Relaxed structures from a DFT study of interstitial H near the interface of SiO2 on Si0.75Ge0.25(110) strained to Si

They can include metastable forms and reference structures, such as a clean host or a free molecule. Learned potentials proposed many of the starting structures, and made any amorphous part.

A periodic cell (Ge24H7O73Si128, charge -1), relaxed in r2SCAN:
232
Lattice="10.8886 0 0 0 11.5491 0 -0.1192 0.8476 31.2664" pbc="T T T"
Si 2.761 6.045 0.197
Si 1.52 0.327 0.623
Si 1.468 4.101 0.551
Si 7.995 6.111 0.64
Si 1.4 7.883 0.618
Si 7.939 2.204 0.654
Si 2.701 9.856 0.71
Si 2.883 2.229 0.801
Si 6.69 4.176 0.845
Si 6.784 8.111 0.825
Si 8.115 10.012 0.835
Si 6.637 0.264 0.887
Si 0.032 0.329 2.516
Si 9.505 2.217 2.468
Si 0.021 4.129 2.477
Si 9.504 6.037 2.485
Si 3.877 6.069 2.52
Ge 0.035 7.955 2.589
Si 9.587 9.949 2.631
Ge 5.351 7.95 2.716
Si 3.993 9.902 2.679
Si 5.33 0.263 2.796
Si 4.055 2.211 2.795
Ge 5.343 4.205 2.782
Si 1.258 0.286 4.547
Si 8.139 2.21 4.453
Si 1.295 4.186 4.496
Si 2.703 6.059 4.546
Si 8.185 6.056 4.49
Si 6.781 0.295 4.616
Ge 2.618 2.222 4.648
Si 6.826 4.148 4.621
Si 1.312 7.938 4.62
Si 6.794 7.953 4.607
Ge 2.648 9.904 4.625
Ge 8.175 9.905 4.58
Si 10.841 0.252 6.496
Ge 9.458 2.183 6.464
Ge -0.022 4.162 6.489
Si 5.47 4.156 6.541
Si 4.075 6.05 6.475
Si 9.489 6.096 6.458
Si 5.433 7.976 6.537
Si 10.861 7.985 6.546
Si 5.454 0.263 6.558
Ge 4.079 2.218 6.591
Si 4.08 9.902 6.554
Si 9.505 9.892 6.563
Ge 8.12 6.067 8.417
Ge 1.336 0.271 8.461
Si 6.79 0.269 8.485
Si 2.697 2.225 8.526
Si 8.125 2.194 8.459
Si 1.33 4.113 8.476
Si 6.772 4.106 8.481
Ge 2.719 6.054 8.456
Si 1.333 7.996 8.474
Si 6.742 8.009 8.502
Si 2.732 9.877 8.492
Si 8.143 9.9 8.486
Si 9.486 2.189 10.389
Si -0.014 4.088 10.408
Ge 5.413 4.125 10.449
Si 4.07 6.086 10.42
Ge 9.538 6.063 10.394
Si 0.015 8.018 10.43
Si 9.509 9.899 10.406
Si -0.038 11.82 10.433
Ge 5.402 11.816 10.44
Si 4.005 2.203 10.462
Si 5.426 7.988 10.464
Si 4.029 9.864 10.462
Si 8.129 2.191 12.318
Si 2.675 2.186 12.395
Si 1.314 4.101 12.353
Si 6.774 4.092 12.409
Ge 2.676 6.063 12.35
Ge 8.13 6.051 12.382
Si 1.304 8.017 12.408
Si 6.737 7.991 12.429
Si 2.705 9.898 12.416
Ge 8.158 9.896 12.382
Si 1.339 11.803 12.358
Si 6.77 11.833 12.398
Si 4.05 2.167 14.308
Ge 9.515 2.214 14.253
Si 0.004 4.15 14.3
Si 5.422 4.069 14.333
Ge 4.094 6.063 14.336
Si 9.522 6.061 14.309
Si 5.415 11.822 14.322
Si -0.033 7.976 14.356
Si 5.423 8.029 14.397
Si 4.026 9.916 14.391
Si 9.479 9.861 14.374
Ge 0.011 11.777 14.351
Si 1.448 4.095 16.163
Ge 8.076 6.051 16.204
Si 2.769 2.162 16.267
Ge 8.199 2.188 16.275
Si 6.737 4.086 16.271
Si 2.723 6.029 16.274
Si 8.076 9.902 16.266
Si 1.342 11.842 16.347
Si 6.751 11.821 16.255
Ge 1.299 7.967 16.368
Si 6.684 8.014 16.4
Si 2.704 9.917 16.382
Si 0.183 4.188 18.083
Si 9.513 5.936 18.063
Si 4.107 2.174 18.217
Si 9.659 2.32 18.19
Si 5.439 4.102 18.241
Si 4.024 5.978 18.217
Si 9.404 9.961 18.18
Si 5.444 11.789 18.208
Si 10.664 7.969 18.263
Si -0.041 11.805 18.28
Si 5.278 7.935 18.384
Si 3.994 9.967 18.388
H 3.188 2.164 19.397
O 8.619 2.751 19.399
O 8.59 5.505 19.367
O 1.034 4.329 19.508
O 6.426 11.727 19.532
O 6.377 4.103 19.608
O 3.104 5.961 19.585
O 8.505 10.079 19.565
O 0.849 11.582 19.651
O 6.073 7.657 19.825
O 3.126 10.276 19.771
Si 7.956 4.128 19.948
Si 1.905 5.324 20.453
Si 0.28 7.921 20.546
Si 7.408 10.848 20.463
Si 1.775 10.649 20.603
O 1.011 6.543 21.025
O 1.082 9.25 21.019
H 9.846 7.958 21.199
O 6.62 9.713 21.307
Si 6.089 8.184 21.351
O 8.268 4.134 21.507
O 8.078 11.885 21.503
O 2.486 4.494 21.7
O 4.613 8.207 22.034
O 1.982 11.463 21.973
O 6.983 7.219 22.318
O 3.11 2.098 22.647
O 4.949 3.99 22.588
Si 3.357 3.692 22.775
Si 7.693 0.831 22.995
O 6.613 2.025 22.991
Si 8.729 4.606 22.962
O 9.185 6.167 23.027
Si 2.089 0.968 23.195
O 9.967 3.712 23.46
Si 8.101 7.281 23.512
O 0.705 1.682 23.641
Si 6.087 3.418 23.607
Si 4.433 8.335 23.644
O 8.407 8.878 23.685
O 9.032 1.261 23.756
O 7.37 4.381 23.837
O 6.994 11.165 23.762
O 3.195 9.283 24.012
Si 10.204 2.277 24.182
O 2.95 4.078 24.304
O 4.104 6.866 24.262
O 5.815 8.924 24.266
Si 7.215 9.728 24.428
O 2.659 11.758 24.51
O 0.769 10.048 24.869
O 5.351 3.259 25.048
H 0.331 9.207 25.027
Si 2.366 10.244 25.023
O 7.841 6.848 25.071
Si 3.919 3.808 25.589
O 10.097 2.498 25.786
Si 3.645 6.705 25.817
O 2.05 6.957 25.985
O 7.568 9.985 25.982
O 10.344 7.143 26.055
O 9.105 4.865 26.31
O 4.063 5.235 26.347
Si 8.87 6.464 26.273
H 6.579 0.764 26.377
O 3.283 2.695 26.547
O 4.431 7.864 26.607
O 2.844 9.976 26.552
Si 9.451 3.417 26.957
Si 0.787 7.03 26.992
Si 6.725 10.984 26.969
O 5.284 10.327 27.196
Si 4.088 9.277 27.326
O 8.095 2.814 27.617
O 8.286 7.044 27.653
O 1.395 1.328 27.794
O 0.749 5.748 27.937
Si 2.655 2.313 27.977
O 0.893 8.308 27.955
O 10.468 3.528 28.206
O 7.443 11.09 28.407
O 9.863 12.132 28.543
O 2.16 3.671 28.714
O 9.58 9.543 28.662
O 3.74 1.526 28.884
Si 0.739 4.438 28.866
O 7.414 4.985 28.897
O 3.914 8.88 28.887
Si 7.444 3.386 28.995
Si 7.524 6.58 28.996
O 6.051 7.245 29.022
Si 0.538 12.162 28.962
O 5.912 2.901 29.085
Si 0.231 9.241 29.081
O 1.063 10.636 29.094
Si 8.884 10.949 29.078
Si 4.962 8.104 29.871
Si 4.801 2.119 29.953
H 2.152 6.818 30.012
O 8.291 2.937 30.314
O 8.398 6.972 30.312
O 0.685 1.352 30.396
O 0.438 4.727 30.421
O 0.232 8.687 30.593
O 5.792 9.218 30.704
O 8.822 11.029 30.682
O 5.532 0.965 30.813
O 3.99 3.108 30.94
H 5.654 5.027 30.95
O 4.228 7.152 30.936
H 3.55 10.726 30.852

A periodic cell (Ge24H7O73Si128, net moment 1 μB), relaxed in r2SCAN:
232
Lattice="10.8886 0 0 0 11.5491 0 -0.1192 0.8476 31.2664" pbc="T T T"
H 9.505 7.545 0.098
Si 8.428 6.574 0.437
Si 1.515 0.35 0.602
Si 7.939 2.249 0.595
Si 1.508 4.117 0.556
Si 2.872 6.046 0.703
Si 1.498 7.914 0.659
Si 2.742 9.905 0.711
Si 2.926 2.24 0.755
Si 6.701 8.11 0.807
Si 8.06 10.023 0.821
Si 6.625 0.299 0.872
Si 6.756 4.226 0.915
Si 9.5 2.205 2.438
Si 0.02 0.312 2.494
Si 0.024 4.121 2.468
Si 9.482 6.004 2.514
Ge 0.017 7.942 2.575
Si 9.548 9.93 2.619
Si 4.036 6.061 2.73
Si 4.019 9.926 2.69
Si 5.364 0.284 2.81
Si 4.051 2.206 2.785
Ge 5.418 4.151 2.833
Ge 5.414 7.998 2.772
Si 1.25 0.286 4.536
Si 8.173 2.204 4.463
Si 1.288 4.176 4.501
Si 8.195 6.043 4.522
Si 6.799 0.304 4.638
Ge 2.619 2.22 4.649
Si 2.669 6.067 4.614
Si 1.312 7.971 4.61
Ge 2.666 9.922 4.632
Ge 8.196 9.916 4.603
Si 6.858 4.129 4.687
Si 6.831 7.958 4.664
Si 10.862 0.256 6.507
Ge 9.477 2.181 6.48
Ge -0.015 4.163 6.505
Si 4.086 6.055 6.512
Si 9.505 6.101 6.48
Si 5.466 0.271 6.574
Ge 4.077 2.216 6.599
Si 5.469 4.151 6.574
Si -0.016 7.995 6.551
Si 5.44 7.985 6.566
Si 4.09 9.913 6.567
Si 9.519 9.902 6.583
Ge 8.13 6.075 8.434
Ge 1.348 0.277 8.475
Si 6.798 0.278 8.502
Si 2.704 2.23 8.539
Si 8.134 2.201 8.47
Si 1.341 4.119 8.489
Si 6.781 4.113 8.504
Ge 2.723 6.063 8.481
Si 1.343 8.008 8.482
Si 6.754 8.018 8.524
Si 2.744 9.886 8.505
Si 8.152 9.91 8.502
Si 9.495 2.199 10.398
Si -0.006 4.098 10.418
Si 4.082 6.096 10.437
Ge 9.548 6.073 10.41
Si 0.023 8.03 10.439
Si 9.518 9.91 10.42
Si -0.03 11.83 10.442
Si 4.017 2.212 10.473
Ge 5.423 4.135 10.469
Si 5.436 7.998 10.481
Si 4.041 9.874 10.474
Ge 5.411 11.826 10.455
Si 8.139 2.203 12.327
Si 2.684 2.198 12.403
Si 1.325 4.112 12.361
Si 6.787 4.104 12.423
Ge 2.683 6.075 12.361
Ge 8.14 6.063 12.396
Si 1.314 8.03 12.415
Si 6.749 8.002 12.439
Si 2.713 9.91 12.423
Ge 8.167 9.909 12.394
Si 1.349 11.816 12.364
Si 6.781 11.845 12.411
Si 4.061 2.181 14.314
Ge 9.525 2.227 14.26
Si 5.431 4.082 14.342
Si 0.014 4.161 14.308
Ge 4.104 6.076 14.341
Si 9.535 6.073 14.32
Si 5.425 11.836 14.333
Si -0.023 7.99 14.363
Si 5.432 8.042 14.4
Si 4.037 9.93 14.395
Si 9.491 9.875 14.383
Ge 0.021 11.791 14.354
Si 1.46 4.107 16.169
Ge 8.086 6.061 16.212
Si 2.781 2.176 16.272
Ge 8.208 2.203 16.28
Si 6.745 4.1 16.28
Si 2.731 6.043 16.274
Si 8.085 9.918 16.27
Si 6.762 11.837 16.266
Si 1.355 11.857 16.344
Ge 1.31 7.982 16.374
Si 6.7 8.027 16.394
Si 2.715 9.932 16.381
Si 0.198 4.202 18.092
Si 9.524 5.947 18.072
Si 4.115 2.188 18.226
Si 9.671 2.335 18.193
Si 5.443 4.118 18.249
Si 4.035 6 18.214
Si 9.412 9.978 18.183
Si 5.458 11.807 18.224
Si 10.669 7.983 18.264
Si -0.031 11.819 18.272
Si 5.294 7.953 18.368
Si 4.01 9.981 18.381
H 3.191 2.178 19.4
O 8.624 2.759 19.397
O 8.601 5.513 19.375
O 1.056 4.344 19.512
O 6.44 11.747 19.548
O 6.384 4.117 19.613
O 3.102 6.009 19.571
O 8.526 10.111 19.574
O 0.863 11.591 19.637
O 6.103 7.688 19.802
O 3.132 10.27 19.76
Si 7.964 4.135 19.951
Si 1.919 5.355 20.448
Si 0.28 7.936 20.545
Si 7.428 10.872 20.478
Si 1.784 10.653 20.588
O 1.009 6.559 21.027
O 1.082 9.264 21.02
H 9.845 7.974 21.195
Si 6.105 8.203 21.33
O 6.645 9.73 21.318
O 8.273 4.131 21.511
O 8.094 11.9 21.53
O 2.528 4.546 21.695
O 4.623 8.232 22
O 1.998 11.472 21.953
O 6.983 7.221 22.295
O 3.127 2.123 22.566
O 4.981 4.007 22.602
Si 3.385 3.708 22.751
Si 7.719 0.846 23.024
O 6.62 2.021 23.025
Si 8.748 4.61 22.958
O 9.193 6.175 23.02
Si 2.119 1.001 23.146
O 10.004 3.738 23.449
Si 8.097 7.28 23.487
O 0.738 1.704 23.617
Si 6.109 3.426 23.625
Si 4.439 8.352 23.607
O 8.417 8.872 23.666
O 9.057 1.299 23.781
O 7.044 11.178 23.814
O 7.403 4.374 23.85
O 3.198 9.296 23.982
Si 10.247 2.307 24.172
O 4.109 6.877 24.212
O 5.814 8.941 24.246
O 2.954 4.042 24.288
Si 7.23 9.715 24.424
O 2.725 11.812 24.459
H 0.366 9.281 24.812
O 0.795 10.139 24.821
O 7.8 6.849 25.041
Si 2.397 10.306 24.966
O 5.368 3.285 25.069
Si 3.919 3.808 25.58
Si 3.589 6.705 25.742
O 10.178 2.553 25.781
O 1.979 6.934 25.828
O 7.588 9.9 25.99
O 10.259 7.163 26.112
O 9.066 4.877 26.313
O 4.007 5.252 26.317
Si 8.786 6.47 26.274
O 2.872 10.071 26.501
H 6.688 12.237 26.518
O 3.306 2.696 26.563
O 4.328 7.864 26.578
Si 9.48 3.443 26.939
Si 0.783 7.062 26.907
Si 6.776 10.868 27.024
O 5.312 10.261 27.232
Si 4.048 9.29 27.29
O 8.155 2.761 27.587
O 8.103 7.009 27.632
O 1.341 1.374 27.773
O 1 8.384 27.795
O 0.849 5.835 27.934
Si 2.631 2.319 27.967
O 10.468 3.632 28.212
O 7.496 10.844 28.471
O 9.866 12.038 28.542
O 2.165 3.687 28.71
O 7.099 4.885 28.68
Si 0.778 4.512 28.835
O 3.794 8.899 28.847
O 9.716 9.437 28.808
O 3.65 1.487 28.918
Si 7.391 3.325 28.901
Si 7.3 6.453 28.917
Si 0.539 12.163 28.948
O 5.93 2.664 29.01
O 5.867 7.19 29.036
Si 0.421 9.22 29.033
O 1.145 10.667 29.097
Si 8.949 10.83 29.126
Si 4.727 8.013 29.84
Si 4.773 2.048 29.936
O 8.267 3.05 30.254
O 8.197 6.621 30.255
O 0.661 1.36 30.385
O 0.54 4.888 30.391
O 0.673 8.497 30.45
O 3.777 6.992 30.664
O 8.855 11.011 30.723
O 5.491 9.028 30.839
H 3.554 10.74 30.829
O 5.455 0.914 30.862
O 4.044 3.131 30.903
H 5.746 5.312 31.017

A periodic cell (Ge24H7O73Si128, charge -1), relaxed in r2SCAN:
232
Lattice="10.8886 0 0 0 11.5491 0 -0.1192 0.8476 31.2664" pbc="T T T"
Si 7.132 7.634 0.058
Si 1.442 7.858 0.638
Si 8.055 9.757 0.606
Si 1.536 0.271 0.673
Si 7.969 2.073 0.709
Si 1.438 4.025 0.655
Si 2.777 5.951 0.726
Si 2.763 9.813 0.749
Si 6.662 0.103 0.8
Si 2.89 2.18 0.88
Si 8.257 5.791 0.945
Si 6.737 4.044 0.983
Si 10.862 0.184 2.505
Si 9.507 2.114 2.532
Ge 5.693 7.929 2.5
Si 9.456 9.806 2.546
Si 0.014 4.029 2.586
Ge 0.014 7.896 2.596
Si 5.371 0.163 2.747
Si 4.117 6.095 2.671
Si 4.109 9.746 2.688
Si 4.09 2.116 2.849
Si 9.554 5.945 2.818
Ge 5.382 4.096 2.883
Si 1.253 0.162 4.531
Si 8.148 2.125 4.506
Si 1.362 4.092 4.534
Si 6.788 0.212 4.607
Si 2.72 6.015 4.562
Si 1.331 7.899 4.618
Si 6.772 7.891 4.633
Ge 2.715 9.824 4.614
Ge 8.175 9.818 4.587
Ge 2.627 2.098 4.68
Si 6.859 4.074 4.717
Si 8.18 6.012 4.703
Si -0.023 0.177 6.504
Ge 9.492 2.116 6.49
Ge 0.009 4.101 6.517
Si 4.088 6.002 6.5
Si 5.471 0.193 6.563
Ge 4.085 2.134 6.624
Si 5.459 4.087 6.59
Si 9.524 6.038 6.589
Si -0.006 7.936 6.562
Si 5.441 7.927 6.568
Si 4.087 9.845 6.582
Si 9.513 9.832 6.564
Si 8.139 2.146 8.473
Si 1.346 4.061 8.504
Si 6.778 4.055 8.517
Ge 2.721 6.01 8.468
Ge 8.126 6.018 8.503
Si 1.345 7.959 8.492
Si 6.75 7.963 8.528
Si 2.741 9.836 8.515
Si 8.154 9.849 8.492
Ge 1.342 11.77 8.48
Si 6.806 11.769 8.488
Si 2.704 2.169 8.556
Si 9.489 2.156 10.401
Si -0.01 4.053 10.426
Si 4.079 6.054 10.426
Si 0.018 7.986 10.444
Si 9.513 9.865 10.414
Si -0.038 11.786 10.444
Ge 5.412 11.781 10.443
Si 4.014 2.164 10.485
Ge 5.415 4.089 10.477
Ge 9.546 6.029 10.455
Si 5.432 7.956 10.483
Si 4.039 9.832 10.48
Si 8.127 2.171 12.321
Ge 2.675 6.043 12.347
Si 2.675 2.163 12.41
Si 1.318 4.079 12.364
Si 6.776 4.072 12.432
Ge 8.129 6.032 12.423
Si 1.307 7.999 12.417
Si 6.739 7.972 12.443
Si 2.705 9.88 12.426
Ge 8.159 9.876 12.386
Si 1.339 11.783 12.365
Si 6.773 11.811 12.402
Ge 9.512 2.207 14.246
Si 4.048 2.159 14.319
Si 0 4.141 14.303
Si 5.416 4.061 14.347
Ge 4.094 6.056 14.326
Si 9.521 6.053 14.339
Si 5.411 11.814 14.32
Si -0.034 7.97 14.363
Si 5.417 8.025 14.397
Si 4.023 9.911 14.397
Si 9.479 9.854 14.375
Ge 0.006 11.771 14.35
Si 1.444 4.093 16.159
Ge 8.06 6.056 16.222
Si 6.745 11.827 16.248
Si 2.766 2.164 16.274
Ge 8.188 2.193 16.256
Si 6.723 4.091 16.288
Si 2.716 6.029 16.251
Si 8.069 9.909 16.258
Si 1.335 11.848 16.342
Ge 1.3 7.972 16.369
Si 6.677 8.025 16.391
Si 2.697 9.929 16.384
Si 0.169 4.2 18.068
Si 9.501 5.948 18.07
Si 4.098 2.195 18.227
Si 9.648 2.327 18.159
Si 4.011 6.012 18.19
Si 9.395 9.973 18.167
Si 5.444 11.82 18.204
Si 5.424 4.128 18.262
Si 5.251 7.975 18.348
Si 10.653 7.983 18.252
Si -0.052 11.818 18.265
Si 3.979 10.009 18.387
O 8.576 2.746 19.341
H 3.179 2.163 19.405
O 8.593 5.508 19.383
O 1.02 4.354 19.491
O 3.042 6.056 19.523
O 6.442 11.775 19.517
O 6.367 4.132 19.627
O 8.501 10.098 19.555
O 0.828 11.607 19.644
O 6.038 7.71 19.79
O 3.117 10.328 19.775
Si 7.954 4.121 19.935
Si 1.878 5.383 20.408
Si 7.413 10.886 20.448
Si 0.257 7.961 20.531
Si 1.757 10.684 20.601
O 0.965 6.572 21.01
O 1.081 9.275 21.008
H 9.822 8.026 21.177
Si 6.048 8.245 21.309
O 6.596 9.768 21.284
O 8.326 4.062 21.482
O 8.099 11.906 21.495
O 2.516 4.576 21.635
O 4.578 8.292 22.003
O 1.924 11.498 21.979
O 6.949 7.255 22.238
O 3.062 2.159 22.524
O 4.964 4.007 22.516
Si 3.366 3.737 22.688
Si 8.749 4.626 22.916
O 9.181 6.197 22.884
Si 7.707 0.862 22.982
O 6.61 2.04 22.961
Si 2.079 1.044 23.16
Si 8.104 7.314 23.383
Si 6.096 3.449 23.548
O 9.986 3.779 23.494
Si 4.397 8.402 23.615
O 8.391 8.91 23.598
O 9.038 1.322 23.743
O 0.711 1.74 23.691
O 7.378 4.412 23.772
O 7.016 11.199 23.763
O 3.187 9.371 24.03
Si 10.197 2.335 24.211
O 2.953 4.112 24.214
O 4.016 6.922 24.175
O 5.796 8.956 24.237
Si 7.211 9.74 24.386
O 2.756 11.885 24.452
O 7.832 6.845 24.913
O 5.357 3.315 24.99
O 0.847 10.257 24.991
Si 2.456 10.406 25.046
H 0.384 9.481 25.31
Si 3.915 3.855 25.502
Si 3.52 6.719 25.712
O 10.032 2.553 25.816
O 1.904 6.87 25.855
O 7.572 9.949 25.947
Si 8.738 6.52 26.214
O 10.202 7.254 26.191
O 9.104 4.949 26.295
O 4.019 5.282 26.257
H 6.342 12.133 26.432
O 3.268 2.751 26.455
O 4.241 7.895 26.524
O 3.033 10.22 26.553
Si 9.452 3.524 26.984
Si 0.74 7.091 26.96
Si 6.734 10.851 27.025
O 7.821 7.06 27.406
Si 4.053 9.256 27.367
O 5.45 10.016 27.495
O 8.095 3.044 27.735
O 1.497 1.406 27.822
O 1.042 8.446 27.775
Si 2.729 2.43 27.93
O 0.761 5.927 28.056
O 10.536 3.643 28.177
O 7.602 11.105 28.353
O 9.995 12.171 28.512
O 2.226 3.8 28.64
O 9.768 9.576 28.629
O 3.893 1.716 28.789
O 5.523 6.832 28.847
Si 7.153 6.773 28.839
Si 0.8 4.537 28.866
O 3.666 8.775 28.868
Si 0.426 9.28 29.012
Si 9.036 10.967 29.033
Si 0.655 12.212 28.973
Si 7.527 3.634 29.145
O 1.21 10.693 29.111
O 7.628 5.253 29.192
O 5.973 3.208 29.259
Si 4.531 7.728 29.781
O 7.636 7.966 29.813
Si 4.862 2.268 29.958
O 0.777 1.375 30.42
O 8.382 3.022 30.39
O 0.553 4.781 30.44
O 0.519 8.554 30.452
O 3.499 6.759 30.556
O 8.963 11.071 30.639
O 5.565 1.027 30.714
O 5.408 8.543 30.867
H 3.577 10.675 30.86
O 3.954 3.119 30.986
H 5.696 5.104 31.106
H 9.172 6.258 31.202

A periodic cell (Ge24H7O73Si128, charge -1), relaxed in r2SCAN:
232
Lattice="10.8886 0 0 0 11.5491 0 -0.1192 0.8476 31.2664" pbc="T T T"
Si 1.519 0.331 0.64
Si 7.937 2.175 0.639
Si 1.545 4.071 0.577
H 10.617 5.992 0.598
Si 7.943 6.075 0.591
Si 1.531 7.943 0.646
Si 2.865 6.036 0.701
Si 2.788 9.911 0.704
Si 2.939 2.204 0.784
Si 8.08 9.917 0.817
Si 6.655 0.211 0.851
Si 6.673 4.136 0.854
Si 6.7 8.024 0.854
Si 9.838 6.005 1.932
Si 0 0.291 2.51
Si 9.495 2.191 2.472
Si 0.078 4.045 2.485
Ge 0.069 7.991 2.556
Si 9.539 9.912 2.637
Si 4.046 6.051 2.723
Si 4.009 9.911 2.715
Si 5.366 0.255 2.789
Si 4.067 2.192 2.809
Ge 5.413 8 2.827
Ge 5.428 4.13 2.851
Si 8.301 6.052 4.38
Si 1.238 0.268 4.548
Si 8.149 2.214 4.478
Si 1.285 4.152 4.529
Si 6.798 0.291 4.628
Si 2.669 6.043 4.608
Si 1.293 7.936 4.622
Ge 2.64 9.897 4.645
Ge 8.169 9.883 4.614
Ge 2.619 2.194 4.661
Si 6.902 4.192 4.687
Si 6.86 7.885 4.698
Si 9.442 6.091 6.436
Si 10.845 0.244 6.514
Ge 9.47 2.175 6.482
Ge 10.848 4.173 6.517
Si 4.084 6.041 6.509
Si 5.454 0.254 6.564
Ge 4.078 2.207 6.606
Si 5.474 4.14 6.55
Si 5.433 7.976 6.565
Si 10.844 7.959 6.558
Si 4.076 9.897 6.573
Si 9.514 9.884 6.581
Ge 8.131 6.063 8.429
Ge 1.337 0.269 8.477
Si 6.792 0.264 8.491
Si 2.693 2.221 8.539
Si 8.122 2.192 8.468
Si 1.325 4.11 8.491
Si 6.772 4.107 8.494
Ge 2.713 6.049 8.474
Si 1.328 7.992 8.478
Si 6.743 8 8.526
Si 2.727 9.874 8.505
Si 8.143 9.893 8.498
Si 9.483 2.19 10.396
Si -0.018 4.089 10.422
Si 4.073 6.085 10.43
Ge 9.534 6.063 10.412
Si 0.013 8.016 10.437
Si 9.509 9.898 10.416
Ge 5.402 11.815 10.445
Si 10.846 11.821 10.442
Si 4.007 2.203 10.471
Ge 5.415 4.124 10.46
Si 5.426 7.988 10.481
Si 4.03 9.862 10.471
Si 8.128 2.195 12.324
Si 2.677 2.189 12.402
Si 1.315 4.103 12.361
Si 6.776 4.096 12.419
Ge 2.674 6.066 12.354
Ge 8.133 6.053 12.399
Si 1.304 8.021 12.412
Si 6.74 7.992 12.439
Si 2.704 9.902 12.422
Ge 8.158 9.899 12.389
Si 1.34 11.807 12.362
Si 6.771 11.836 12.403
Si 4.053 2.174 14.313
Ge 9.516 2.221 14.254
Si 5.422 4.075 14.339
Si 0.006 4.155 14.308
Ge 4.096 6.069 14.335
Si 9.525 6.066 14.322
Si 5.417 11.829 14.327
Si -0.031 7.983 14.36
Si 5.423 8.036 14.399
Si 4.029 9.923 14.393
Si 9.482 9.869 14.378
Ge 0.013 11.785 14.351
Si 1.453 4.102 16.168
Ge 8.077 6.058 16.215
Si 2.774 2.171 16.272
Ge 8.2 2.199 16.274
Si 6.736 4.095 16.278
Si 2.726 6.038 16.269
Si 8.078 9.913 16.267
Si 6.754 11.832 16.26
Si 1.347 11.852 16.342
Ge 1.305 7.977 16.369
Si 6.69 8.024 16.393
Si 2.709 9.929 16.381
Si 0.189 4.199 18.086
Si 9.516 5.945 18.071
Si 4.109 2.185 18.225
Si 9.662 2.331 18.184
Si 5.437 4.116 18.248
Si 4.029 5.999 18.207
Si 9.408 9.973 18.176
Si 5.454 11.805 18.218
Si 10.666 7.98 18.26
Si -0.038 11.816 18.268
Si 5.286 7.954 18.366
Si 4.002 9.982 18.381
H 3.19 2.168 19.403
O 8.615 2.755 19.39
O 8.6 5.511 19.381
O 1.043 4.344 19.51
O 6.438 11.748 19.543
O 6.379 4.119 19.613
O 3.091 6.012 19.563
O 8.521 10.103 19.569
O 0.852 11.591 19.638
O 6.094 7.687 19.802
O 3.128 10.279 19.764
Si 7.96 4.132 19.946
Si 1.91 5.356 20.44
Si 0.277 7.938 20.54
Si 7.426 10.87 20.469
Si 1.777 10.658 20.588
O 1.004 6.56 21.025
O 1.081 9.265 21.018
H 9.842 7.98 21.192
Si 6.104 8.206 21.328
O 6.639 9.734 21.312
O 8.276 4.12 21.506
O 8.101 11.898 21.517
O 2.526 4.542 21.681
O 4.626 8.232 22.007
O 1.984 11.48 21.953
O 6.991 7.226 22.288
O 3.124 2.126 22.571
O 4.984 4.005 22.577
Si 3.387 3.713 22.738
Si 8.751 4.614 22.947
Si 7.725 0.849 23.01
O 6.632 2.03 23.002
O 9.202 6.178 22.989
Si 2.115 1.005 23.152
O 10.002 3.742 23.449
Si 8.117 7.29 23.469
O 0.739 1.713 23.632
Si 6.114 3.432 23.604
Si 4.449 8.354 23.616
O 8.426 8.885 23.645
O 9.063 1.298 23.767
O 7.402 4.387 23.837
O 7.041 11.184 23.796
O 3.21 9.301 23.99
Si 10.242 2.313 24.179
O 4.121 6.879 24.217
O 5.829 8.943 24.245
O 2.966 4.067 24.27
Si 7.242 9.725 24.413
O 2.726 11.809 24.456
O 0.808 10.136 24.84
O 5.372 3.283 25.043
O 7.841 6.858 25.023
H 0.364 9.294 24.959
Si 2.41 10.306 24.981
Si 3.926 3.81 25.562
O 10.152 2.557 25.783
Si 3.606 6.702 25.751
O 1.995 6.914 25.841
O 7.613 9.922 25.972
O 10.29 7.183 26.135
O 9.094 4.902 26.327
O 4.035 5.245 26.311
Si 8.811 6.494 26.275
O 3.298 2.688 26.515
O 2.898 10.077 26.51
H 6.688 12.244 26.509
O 4.339 7.866 26.58
Si 0.811 7.053 26.936
Si 9.491 3.461 26.957
Si 6.796 10.877 27.018
O 5.341 10.248 27.222
Si 4.069 9.289 27.304
O 8.158 2.814 27.618
O 8.085 7.059 27.593
O 1.367 1.384 27.783
O 1.06 8.368 27.823
Si 2.672 2.315 27.947
O 0.862 5.823 27.955
O 10.511 3.615 28.204
O 7.522 10.866 28.457
O 9.881 12.064 28.582
O 2.221 3.689 28.682
O 9.753 9.46 28.7
O 3.741 1.491 28.843
Si 0.82 4.487 28.845
O 7.331 4.962 28.864
Si 7.352 6.562 28.942
O 3.819 8.904 28.857
O 5.942 2.815 29.039
Si 7.452 3.368 28.975
O 5.841 7.146 29.01
Si 0.44 9.241 29.022
Si 0.563 12.177 28.962
O 1.177 10.682 29.059
Si 8.976 10.82 29.115
Si 4.735 7.989 29.849
Si 4.827 2.045 29.911
O 8.216 7.02 30.229
O 8.306 2.957 30.3
O 0.702 1.359 30.4
O 0.583 4.816 30.402
O 0.612 8.588 30.473
O 3.768 6.97 30.651
O 8.889 10.885 30.719
O 5.567 0.89 30.762
H 3.633 10.836 30.85
O 4.039 3.023 30.923
O 5.514 8.983 30.854
H 5.574 5.001 31.006
